Computed properties of Sc2PdAl4Ge2 (I4/mmm)

Sc2PdAl4Ge2 was modelled from Sc2NiAl4Ge2 (I4/mmm; itself a constructed crystal) by replacing Ni by Pd.

Method
r2SCAN: meta-GGA DFT (VASP), gave the structure
PET-OMat-S: machine-learned potential, relaxed for itself

Computing times, on virtual CPUs of a shared Intel Xeon server
Method | k-points | One run
r2SCAN (VASP) | 8×8×8 | 4 min on 4 CPUs
MS-B86bl (VASP) | 8×8×8 | 3.7 min on 4 CPUs
PET-OMat-S | n/a | under 1 s on 1 CPU
One run is the wall time to compute the 9-atom cell from scratch, at fixed geometry with those k-points, plus any analysis of its bands, orbitals and charges, which differs between methods.

The density of states is a broadened average over interpolated bands, and can be 20% or more from the value at the Fermi level itself.

Structure
data_Sc2PdAl4Ge2
_symmetry_space_group_name_H-M 'I4/mmm'
_symmetry_Int_Tables_number 139
_cell_length_a 4.112
_cell_length_b 4.112
_cell_length_c 18.937
_cell_angle_alpha 90
_cell_angle_beta 90
_cell_angle_gamma 90
loop_
_atom_site_label
_atom_site_fract_x
_atom_site_fract_y
_atom_site_fract_z
Al1 0 0.5 0.0745
Sc1 0 0 0.1872
Pd1 0 0 0
Ge1 0 0 0.3306

Properties
Property | Method and value
Formation energy (eV/atom) | r2SCAN gives −0.642, PET-OMat-S gives −0.576
Volume per atom (Å³) | r2SCAN gives 17.79, PET-OMat-S gives 18.17
Bulk modulus (GPa) | PET-OMat-S gives 89
Density of states at E_F (states/eV per atom) | r2SCAN gives 0.34

It has no band gap in r2SCAN.

Stability
At 0 K, PET-OMat-S finds no imaginary vibration in a supercell of 36 atoms.